Relaxed structures from a DFT study of antisite disorder in RuSi (Pm-3m); long-range order parameter 0.91, where 1 is ordered and 0 random

They can include metastable forms, forms that only their symmetry keeps from distorting, and reference structures, such as a clean host or a free molecule. Many lattices were held, and may come from another functional. Learned potentials proposed many of the starting structures, and made any amorphous part.

A periodic cell (106 Ru and 106 Si atoms), relaxed in PBEsol with the lattice free:
212
Lattice="0.015 -11.7892 5.8328 2.9157 -5.8957 -11.6601 14.5701 2.931 2.9214" pbc="T T T"
Si 4.387 -7.414 -10.245
Si 10.211 -4.414 -10.113
Ru 11.694 -5.908 -8.787
Ru 2.843 -8.9 -8.732
Ru 5.819 -8.845 -8.75
Ru 2.978 -5.999 -8.727
Ru 5.839 -5.883 -8.703
Ru 8.751 -5.89 -8.719
Si 10.305 -7.415 -7.437
Si 4.321 -4.351 -7.358
Si 7.328 -4.367 -7.371
Si 16.131 -4.39 -7.419
Si 4.356 -13.277 -7.262
Si 4.381 -10.327 -7.296
Si 7.291 -10.332 -7.264
Si 4.409 -7.423 -7.3
Si 7.289 -7.412 -7.297
Si 13.062 -4.61 -7.302
Si 10.165 -4.401 -7.311
Si 10.213 -10.295 -7.247
Ru 13.461 -7.022 -6.936
Si 5.839 -5.774 -5.855
Ru 11.68 -2.976 -5.86
Ru 2.932 -17.619 -5.821
Ru 2.907 -14.697 -5.819
Ru 5.819 -14.722 -5.829
Ru 2.917 -11.782 -5.805
Ru 5.824 -11.799 -5.827
Ru 8.746 -11.743 -5.826
Ru 11.669 -11.731 -5.821
Ru 14.581 -9.085 -5.793
Ru 2.924 -8.851 -5.804
Ru 5.806 -8.885 -5.82
Ru 8.701 -8.835 -5.767
Ru 11.632 -8.827 -5.826
Ru 3.052 -5.861 -5.815
Ru 8.502 -5.874 -5.82
Ru 11.361 -5.894 -5.849
Ru 14.59 -3.425 -5.821
Ru 5.826 -2.954 -5.804
Ru 2.923 -2.917 -5.813
Ru 8.726 -2.948 -5.841
Si 14.819 -5.773 -5.586
Si 15.905 -1.467 -4.563
Si 13.112 -7.383 -4.488
Si 4.313 -16.188 -4.351
Si 7.278 -16.178 -4.367
Si 4.382 -13.256 -4.365
Si 13.122 -13.267 -4.365
Si 7.3 -13.241 -4.382
Si 10.239 -13.249 -4.375
Si 16.027 -10.381 -4.354
Si 4.38 -10.332 -4.356
Si 7.308 -10.323 -4.358
Si 10.225 -10.309 -4.368
Si 4.397 -7.396 -4.37
Si 7.275 -7.429 -4.353
Si 10.154 -7.411 -4.379
Si 1.459 -4.386 -4.405
Si 10.147 -4.428 -4.397
Si 13.138 -1.473 -4.414
Si 13.084 -10.353 -4.343
Si 16.076 -7.499 -4.306
Si 7.305 -4.366 -4.313
Si 12.975 -4.429 -4.337
Si 4.376 -4.318 -4.308
Si 10.216 -1.47 -4.329
Si 16.196 -4.331 -4.192
Ru 2.939 -5.895 -2.958
Ru 11.675 -5.935 -2.959
Ru 14.601 -5.918 -2.993
Ru 11.675 -2.955 -2.953
Ru 14.558 -14.857 -2.921
Ru 5.845 -14.717 -2.908
Ru 8.757 -14.717 -2.926
Ru 11.676 -14.728 -2.9
Ru 2.945 -14.633 -2.901
Ru 5.841 -11.797 -2.915
Ru 8.747 -11.804 -2.917
Ru 11.658 -11.795 -2.908
Ru 14.551 -11.759 -2.9
Ru 2.92 -11.747 -2.897
Ru 5.829 -8.859 -2.901
Ru 8.741 -8.868 -2.885
Ru 2.936 -8.825 -2.868
Ru 11.651 -8.843 -2.913
Ru 14.559 -8.843 -2.913
Ru 5.836 -5.906 -2.932
Ru 8.737 -5.944 -2.947
Ru 8.761 -2.99 -2.945
Ru 2.946 -2.91 -2.883
Ru 14.633 -2.941 -2.949
Ru 5.857 -2.948 -2.788
Si 4.285 -4.534 -1.558
Si 10.289 -4.486 -1.574
Si 7.309 -13.255 -1.452
Si 4.425 -10.361 -1.493
Si 7.302 -10.354 -1.452
Si 10.211 -10.358 -1.457
Si 1.413 -10.318 -1.494
Si 13.084 -10.304 -1.474
Si 16.032 -10.312 -1.471
Si 7.261 -7.428 -1.455
Si 13.14 -7.381 -1.495
Si 1.449 -7.31 -1.469
Si 4.382 -7.345 -1.452
Si 7.4 -4.529 -1.491
Si 13.178 -4.452 -1.516
Si 1.512 -4.422 -1.502
Si 16.037 -4.435 -1.453
Si 13.043 -1.491 -1.48
Si 4.359 -1.318 -1.473
Si 10.242 -13.273 -1.438
Si 4.38 -13.243 -1.436
Si 10.19 -7.424 -1.385
Si 16.012 -7.371 -1.438
Si 1.44 -1.483 -1.358
Si 13.275 -13.306 -1.34
Si 7.538 -1.492 -1.307
Ru 15.809 -13.324 -1.205
Ru 10.085 -1.488 -1.201
Si 5.685 -3.128 -0.241
Ru 8.656 -6.086 -0.055
Ru 11.749 -5.972 -0.069
Ru 11.784 -3.136 -0.081
Ru 11.748 0.066 -0.069
Ru 5.833 -11.8 0.008
Ru 8.752 -11.839 -0.004
Ru 11.683 -11.829 -0.019
Ru 2.923 -11.721 0.016
Ru 14.566 -11.491 0.05
Ru 8.708 -8.961 0.002
Si 2.942 -8.914 0.017
Ru 11.663 -8.92 -0.018
Ru 5.766 -8.844 -0.001
Ru 14.552 -8.717 0.013
Ru 2.904 -5.843 -0.001
Ru 5.8 -5.81 -0.011
Ru 14.613 -5.831 -0.013
Ru 8.975 -3.372 0.038
Ru 3.125 -2.907 0.012
Ru 14.636 -2.916 -0.027
Ru 2.905 0.025 0.028
Ru 5.792 0.258 0.005
Ru 8.673 0.288 -0.005
Ru 14.62 0.005 0.076
Ru 7.034 -1.801 1.026
Si 13.011 -1.625 1.284
Si 9.998 -1.525 1.357
Si 4.545 -1.445 1.419
Si 10.193 1.489 1.447
Si 13.113 1.545 1.41
Si 1.467 -13.251 1.481
Si 4.399 -13.259 1.474
Si 7.305 -13.264 1.486
Si 4.446 -10.375 1.543
Si 1.429 -10.336 1.511
Si 7.305 -10.345 1.47
Si 10.212 -10.298 1.465
Si 13.084 -10.299 1.505
Si 16.043 -10.263 1.515
Si 7.351 -7.403 1.474
Ru 10.217 -7.354 1.459
Si 13.055 -7.395 1.463
Si 1.445 -7.329 1.471
Si 4.408 -7.317 1.468
Si 10.276 -4.657 1.504
Si 4.359 -4.461 1.543
Si 1.478 -4.401 1.482
Si 13.153 -4.435 1.482
Si 7.274 -4.334 1.479
Ru 11.797 -0.085 2.685
Ru 2.931 -11.766 2.926
Ru 5.869 -11.789 2.937
Ru 8.754 -11.782 2.894
Ru 11.689 -11.794 2.876
Ru 14.61 -11.786 2.945
Ru 8.731 -8.885 2.943
Ru 2.935 -8.829 2.875
Ru 5.83 -8.824 2.893
Ru 14.594 -8.824 2.948
Ru 2.912 -5.906 2.921
Ru 5.842 -5.889 2.913
Ru 14.649 -5.872 2.923
Ru 8.754 -3.017 2.906
Ru 11.65 -3.017 2.859
Ru 14.571 -2.883 2.92
Si 14.367 -0.251 2.858
Ru 11.701 -8.878 2.962
Ru 8.712 -5.917 2.976
Ru 11.758 -5.92 2.982
Ru 5.806 -2.986 3.067
Si 10.202 -7.372 4.344
Si 10.233 -10.366 4.358
Si 1.479 -10.295 4.399
Si 4.371 -10.259 4.384
Si 13.159 -10.328 4.38
Si 7.262 -10.231 4.373
Si 13.134 -7.4 4.442
Si 4.383 -7.347 4.379
Si 7.286 -7.346 4.406
Si 10.163 -4.369 4.353
Si 13.132 -4.448 4.385
Si 12.928 -1.591 4.475
Ru 11.669 -8.854 5.843
Ru 5.812 -8.722 5.823
Ru 8.755 -8.72 5.839
Ru 14.607 -5.912 5.838
Ru 14.57 -2.975 5.842
Ru 14.604 -8.846 5.864
Ru 11.68 -5.99 5.866
Si 13.093 -7.372 7.379

A periodic cell (106 Ru and 106 Si atoms), relaxed in PBEsol with the lattice free:
212
Lattice="-2.8794 5.918 -11.7469 2.9071 -11.7594 -5.842 -14.5375 -2.9583 0.0355" pbc="T T T"
Ru 0.02 -5.829 -17.527
Si -7.228 -7.229 -16.193
Si -13.061 -7.283 -16.073
Si -4.298 -7.284 -16.133
Si -10.194 -7.2 -16.108
Si -1.448 -4.369 -16.11
Si -7.235 -4.298 -16.124
Si -4.264 -4.304 -16.086
Ru -11.602 -2.886 -14.868
Ru -8.647 -2.802 -14.804
Ru -8.658 -8.491 -14.689
Ru -5.8 -8.54 -14.67
Ru -8.722 -5.695 -14.692
Ru -5.774 -5.709 -14.674
Ru -5.714 -2.83 -14.66
Ru -11.6 -8.653 -14.635
Ru -14.637 -5.857 -14.628
Ru -2.871 -5.871 -14.643
Ru 0.021 -5.849 -14.634
Ru -11.692 -5.741 -14.616
Si -2.742 -2.686 -14.436
Si -10.198 -4.321 -13.283
Si -7.262 -1.393 -13.27
Si -13.066 -7.334 -13.188
Si -10.178 -7.288 -13.208
Si -7.202 -7.297 -13.163
Si -1.426 -7.334 -13.188
Si -4.367 -7.197 -13.195
Si -1.395 -4.458 -13.16
Si -7.236 -4.359 -13.186
Si -4.359 -4.374 -13.203
Si -7.2 1.551 -13.228
Si -13.069 -10.333 -13.127
Si -10.581 -1.636 -13.102
Si -4.378 -1.317 -13.112
Si -1.114 -1.212 -13.057
Si -4.268 1.492 -13.147
Si -12.954 -4.127 -13.034
Si -15.653 -1.452 -13.01
Ru -13.11 -1.731 -12.917
Si -3.06 -9.074 -11.964
Ru -8.8 -2.861 -12.003
Ru -8.634 0.072 -11.863
Ru -8.68 -5.905 -11.811
Ru -5.773 -2.879 -11.771
Ru -2.885 -2.893 -11.809
Ru -11.587 0.184 -11.827
Ru -14.445 0.367 -11.762
Ru -8.659 3.03 -11.756
Ru -11.575 3.08 -11.765
Ru -11.614 -8.824 -11.73
Ru -8.69 -8.79 -11.723
Ru -5.704 -8.791 -11.749
Ru -0.062 -8.823 -11.701
Ru -14.502 -5.989 -11.681
Ru -11.571 -5.876 -11.723
Ru 0.006 -5.923 -11.712
Ru -5.799 -5.835 -11.691
Ru -2.898 -5.808 -11.703
Ru -5.763 0.074 -11.747
Ru -2.746 0.059 -11.714
Ru -5.759 2.983 -11.693
Ru -2.808 2.962 -11.693
Ru -14.508 3.143 -11.7
Ru -14.419 -3.189 -11.098
Ru -11.576 -2.944 -10.952
Si -13.286 -1.211 -10.484
Si -10.012 -1.243 -10.494
Si -9.972 -4.592 -10.386
Si -10.192 -10.32 -10.267
Si -7.261 -10.269 -10.329
Si -10.177 -7.429 -10.268
Si -1.524 -7.42 -10.334
Si -7.252 -7.269 -10.258
Si -4.334 -7.324 -10.251
Si -4.367 -4.393 -10.272
Si -1.579 -1.599 -10.257
Si -4.37 -1.42 -10.305
Si -4.378 1.506 -10.258
Si -15.93 1.577 -10.25
Si -13.102 -10.336 -10.221
Si -4.376 -10.306 -10.18
Si -13.065 -7.475 -10.248
Si -12.962 -4.801 -10.195
Si -1.422 -4.414 -10.234
Si -7.454 1.45 -10.217
Si -12.853 1.603 -10.184
Si -4.3 4.401 -10.249
Ru -7.445 -4.13 -10.14
Si -7.308 -1.717 -10.143
Si -15.89 -1.467 -10.064
Ru -10.191 1.393 -10.032
Ru -8.717 -11.773 -8.76
Ru -5.813 -11.734 -8.764
Ru -11.631 -8.936 -8.814
Ru -8.715 -8.874 -8.844
Ru -5.804 -8.792 -8.833
Ru -2.906 -8.798 -8.764
Ru -0.003 -8.83 -8.788
Ru -8.79 -5.989 -8.77
Ru -2.909 -5.871 -8.778
Ru -0.012 -5.901 -8.792
Si -14.37 -3.295 -8.774
Ru -5.565 -2.937 -8.751
Ru -2.792 -2.942 -8.754
Ru -11.652 -0.536 -8.785
Ru -5.923 0.002 -8.849
Ru -3.086 -0.035 -8.841
Ru -14.447 0.29 -8.807
Ru -2.877 2.97 -8.783
Ru -11.632 -11.83 -8.728
Ru -11.651 -6.081 -8.695
Ru -14.497 -5.896 -8.67
Ru -5.826 -5.852 -8.678
Ru -9.414 -3.104 -8.677
Ru -8.765 -0.421 -8.713
Ru -5.797 2.948 -8.713
Si -11.818 -3.014 -8.533
Si -7.451 -4.128 -7.71
Ru -1.082 1.143 -7.658
Ru -10.241 1.419 -7.591
Si -7.624 1.383 -7.609
Si -12.789 1.503 -7.502
Si -7.299 -7.435 -7.39
Si -4.241 1.433 -7.389
Si -10.165 -13.23 -7.256
Si -10.173 -10.308 -7.328
Si -7.266 -10.277 -7.345
Si -4.348 -10.265 -7.315
Si -1.441 -10.285 -7.301
Si 1.454 -10.305 -7.318
Si -13.103 -7.441 -7.288
Si -10.152 -7.443 -7.302
Si -1.446 -7.351 -7.334
Si 1.46 -7.372 -7.343
Si -4.351 -7.322 -7.304
Si -4.249 -4.392 -7.31
Si -1.429 -4.416 -7.305
Si -7.169 -1.517 -7.299
Si -4.361 -1.445 -7.295
Si -1.472 -1.412 -7.256
Si -13.284 -1.451 -7.205
Si -13.061 -4.561 -7.132
Si -10.24 -4.609 -7.138
Si -10.188 -1.454 -7.077
Si -6.057 -5.639 -6.036
Ru -5.808 -11.692 -5.859
Ru -11.627 -8.864 -5.923
Ru -8.695 -8.804 -5.937
Ru -5.791 -8.788 -5.929
Ru 0.009 -8.825 -5.874
Ru -8.623 -5.896 -5.853
Ru -2.874 -5.863 -5.854
Ru 0.006 -5.903 -5.853
Ru -5.806 -2.985 -5.858
Ru -5.815 0.049 -5.865
Ru -11.638 -11.79 -5.813
Ru 0.007 -11.757 -5.822
Ru -8.73 -11.675 -5.83
Ru -2.893 -11.71 -5.847
Ru -2.885 -8.789 -5.836
Ru -11.613 -5.97 -5.787
Ru -11.649 -3.016 -5.763
Ru -8.725 -2.971 -5.838
Ru 0 -2.989 -5.79
Ru -2.892 -2.937 -5.815
Ru -11.663 -0.075 -5.811
Ru -14.566 0.002 -5.788
Ru -8.712 -0.008 -5.813
Ru -2.921 0 -5.846
Ru -14.516 -3.031 -5.584
Si -4.385 -7.264 -4.469
Si 1.484 -7.329 -4.47
Si -1.47 1.489 -4.455
Si -10.207 -10.308 -4.412
Si -7.25 -10.243 -4.412
Si -7.228 -7.345 -4.394
Si -1.436 -7.344 -4.392
Si -4.311 -4.386 -4.367
Si -7.252 -1.453 -4.407
Si -4.354 -1.446 -4.409
Si -4.336 1.469 -4.366
Si -13.103 -7.392 -4.318
Si -10.136 -7.307 -4.348
Si -13.066 -4.474 -4.252
Si -10.159 -4.425 -4.339
Si -1.415 -4.427 -4.333
Si -7.307 -4.34 -4.296
Si -13.086 -1.499 -4.305
Si -10.174 -1.483 -4.334
Si -1.421 -1.508 -4.295
Ru -11.629 -8.841 -3.087
Ru -8.659 -5.855 -2.958
Ru -5.749 -5.791 -3.028
Ru 0.035 -5.98 -2.906
Ru -11.595 -5.881 -2.907
Ru -2.862 -5.854 -2.93
Ru 0.03 -2.999 -2.861
Ru -11.602 -2.933 -2.863
Ru -8.703 -2.897 -2.91
Ru -5.797 -2.887 -2.932
Ru -2.881 -2.925 -2.885
Ru -5.799 0.033 -2.929
Ru -2.892 -0.006 -2.91
Ru -14.523 -2.993 -2.781
Si -10.124 -4.377 -1.506
Si -7.247 -1.421 -1.463
Si -13.11 -4.376 -1.408
Si -7.215 -4.357 -1.419
Si -4.345 -1.451 -1.44
Si -1.424 -1.494 -1.384
Si -10.171 -1.433 -1.419

A periodic cell (106 Ru and 106 Si atoms), relaxed in PBEsol with the lattice free:
212
Lattice="0.0181 -5.87 11.731 -8.7617 8.7726 5.8357 -11.6989 -8.7766 -2.9366" pbc="T T T"
Si -13.184 -7.314 -1.459
Si -10.238 -7.302 -1.493
Ru -5.864 -2.917 -0.175
Ru -11.725 -5.856 -0.081
Ru -11.691 -8.774 -0.049
Ru -14.632 -5.837 -0.02
Ru -8.824 -5.848 -0.027
Ru -8.835 -2.873 -0.01
Si -10.211 -1.321 1.334
Si -13.177 -7.365 1.425
Si -10.244 -7.342 1.448
Si -10.318 -4.475 1.366
Si -13.168 -4.425 1.421
Si -7.347 -4.368 1.418
Si -13.206 -1.391 1.355
Si -1.475 -1.449 1.45
Si -4.362 1.468 1.437
Si -16.072 -4.363 1.452
Si -4.504 -4.278 1.56
Si -7.249 -1.61 1.623
Ru -4.763 -1.814 1.822
Ru -5.893 -5.967 2.769
Ru -8.888 -5.868 2.833
Ru -9.231 -2.936 2.82
Ru -11.664 -8.813 2.874
Ru -8.729 -8.793 2.867
Ru -11.766 -5.932 2.881
Ru -14.63 -5.831 2.917
Ru -17.469 -2.881 2.929
Ru -14.5 -2.909 2.904
Si -11.742 -2.729 2.854
Ru -17.508 0.011 2.891
Ru -14.595 -0.003 2.899
Ru -11.695 -0.031 2.908
Ru -8.774 0.002 2.894
Ru -2.943 -0.008 2.928
Ru -5.821 0.275 2.934
Ru -2.707 -2.905 2.954
Ru -8.77 2.97 2.954
Ru -5.855 3.045 2.966
Ru -6.493 -3.261 3.464
Si -10.186 -7.385 4.326
Si -7.351 -7.418 4.301
Si -10.453 -4.469 4.314
Si -4.354 -4.117 4.304
Ru -4.558 -1.587 4.288
Si -16.073 1.556 4.345
Si -12.997 -10.27 4.388
Si -13.152 -7.308 4.38
Si -16.063 -4.351 4.38
Si -13.196 -4.425 4.405
Si -18.969 -1.456 4.379
Si -16.048 -1.433 4.383
Si -13.178 -1.401 4.443
Si -1.463 -1.432 4.395
Si -7.098 -1.184 4.36
Si -13.134 1.475 4.376
Si -10.238 1.485 4.382
Si -7.296 1.56 4.41
Si -13.186 4.363 4.362
Si -10.22 4.392 4.434
Si -7.272 4.443 4.393
Si -10.152 -1.455 4.545
Si -4.362 1.444 4.464
Ru -10.607 -10.645 4.785
Si -6.759 -5.123 4.841
Si -8.371 -3.418 5.064
Ru -14.402 -8.844 5.808
Ru -8.724 -8.766 5.815
Ru -8.877 -5.798 5.786
Ru -14.607 -2.926 5.828
Ru -17.498 -2.829 5.826
Ru -17.525 0.048 5.797
Ru -14.604 0.008 5.838
Ru -11.672 0.037 5.846
Ru -8.74 0.092 5.835
Ru -14.574 2.897 5.788
Ru -8.725 5.891 5.799
Ru -11.624 -8.546 5.876
Ru -14.652 -5.856 5.857
Ru -11.764 -5.748 5.879
Ru -11.731 -2.858 5.874
Ru -2.804 -2.92 5.902
Ru -2.898 0.019 5.865
Ru -11.672 2.941 5.865
Ru -8.752 2.992 5.861
Ru -5.824 2.979 5.873
Ru -11.67 5.848 5.854
Ru -5.812 0.081 6.039
Si -11.916 -11.976 6.096
Ru -5.75 -2.86 6.165
Si -5.41 -6.138 6.272
Si -7.86 -1.926 6.837
Si -10.235 -10.245 7.2
Si -1.486 -4.482 7.214
Si -7.379 -7.367 7.307
Si -13.203 -7.279 7.322
Si -10.234 -7.242 7.311
Si -16.061 -4.432 7.345
Si -13.162 -4.382 7.326
Si -10.206 -4.302 7.262
Si -18.963 -1.468 7.307
Si -16.062 -1.474 7.288
Si -13.152 -1.46 7.313
Si -10.266 -1.494 7.31
Si -4.19 -1.485 7.288
Si -16.122 1.444 7.282
Si -13.122 1.468 7.285
Si -10.21 1.493 7.331
Si -7.322 1.579 7.284
Si -10.199 4.385 7.307
Si -7.27 4.447 7.286
Si -13.178 -10.144 7.414
Si -7.267 -4.395 7.418
Si -4.379 1.473 7.425
Si -4.294 -4.265 7.474
Si -6.15 -0.379 8.457
Ru -11.703 -11.715 8.661
Ru -8.825 -11.721 8.718
Ru -8.813 -8.759 8.714
Ru -5.799 -8.806 8.701
Ru -17.492 -2.935 8.743
Ru -14.564 -0.049 8.746
Ru -8.683 5.833 8.667
Ru -14.619 -8.765 8.8
Ru -11.682 -8.771 8.777
Ru -17.529 -5.86 8.77
Ru -5.801 -5.878 8.772
Ru -2.888 -5.892 8.839
Ru -14.571 -5.831 8.799
Ru -11.655 -5.83 8.791
Ru -8.742 -5.846 8.76
Ru -14.589 -2.926 8.757
Ru -11.671 -2.913 8.805
Ru -11.616 0.003 8.771
Ru -8.623 -0.032 8.768
Ru -11.691 2.945 8.787
Ru -8.747 2.894 8.794
Ru -5.869 3.126 8.759
Ru -2.75 -2.967 8.853
Ru -8.747 -2.937 8.852
Ru -5.781 -2.868 8.941
Ru -4.799 1.019 9.809
Si -13.123 1.436 10.117
Ru -7.319 -10.252 10.225
Si -13.151 -10.232 10.229
Si -10.184 -10.24 10.217
Si -7.328 -7.372 10.222
Si -16.061 -7.283 10.192
Si -13.142 -7.315 10.206
Si -10.221 -7.309 10.227
Si -16.043 -4.399 10.195
Si -13.146 -4.384 10.212
Si -10.195 -4.4 10.25
Si -18.955 -4.32 10.199
Si -16.082 -1.453 10.206
Si -13.126 -1.472 10.237
Si -10.176 -1.462 10.248
Si -10.172 1.449 10.224
Si -7.187 1.415 10.212
Si -10.187 4.327 10.214
Si -7.268 4.412 10.204
Si -7.243 -4.407 10.28
Si -4.412 -4.396 10.309
Si -4.389 -1.369 10.256
Si -4.357 -7.318 10.352
Si -7.327 -1.526 10.38
Si -1.595 -4.548 10.45
Ru -8.735 5.792 11.483
Ru -14.597 -8.778 11.715
Ru -11.71 -8.78 11.702
Ru -14.604 -5.853 11.696
Ru -5.84 -5.86 11.736
Ru -17.517 -5.826 11.678
Ru -11.688 -5.846 11.697
Ru -8.747 -5.834 11.687
Ru -17.288 -2.945 11.698
Ru -14.485 -2.926 11.681
Ru -11.611 -2.932 11.717
Ru -2.916 -2.926 11.737
Ru -11.628 -0.019 11.698
Ru -8.738 -0.003 11.713
Ru -14.546 0.07 11.664
Ru -11.736 2.903 11.719
Ru -8.739 2.897 11.707
Ru -2.931 -5.895 11.777
Ru -8.731 -2.937 11.772
Ru -5.811 -2.928 11.796
Ru -5.859 -0.031 11.916
Si -13.105 -1.502 13.135
Si -16.045 -7.306 13.159
Si -18.881 -4.471 13.2
Si -16.017 -4.402 13.155
Si -13.101 -4.394 13.158
Si -10.204 -4.393 13.197
Si -7.313 -4.369 13.192
Si -16.026 -1.472 13.196
Si -10.185 -1.475 13.175
Si -7.285 -1.461 13.245
Si -4.379 -1.462 13.237
Si -10.173 1.465 13.16
Si -7.284 1.484 13.205
Si -12.915 1.226 13.345
Ru -20.428 -5.863 14.622
Ru -14.555 -2.98 14.574
Ru -8.745 0.047 14.64
Ru -8.751 3.039 14.643
Ru -11.654 -2.957 14.653
Ru -11.607 -0.074 14.692
Ru -5.82 0.056 14.725
Si -10.203 1.423 16.136
Si -7.265 1.477 16.099
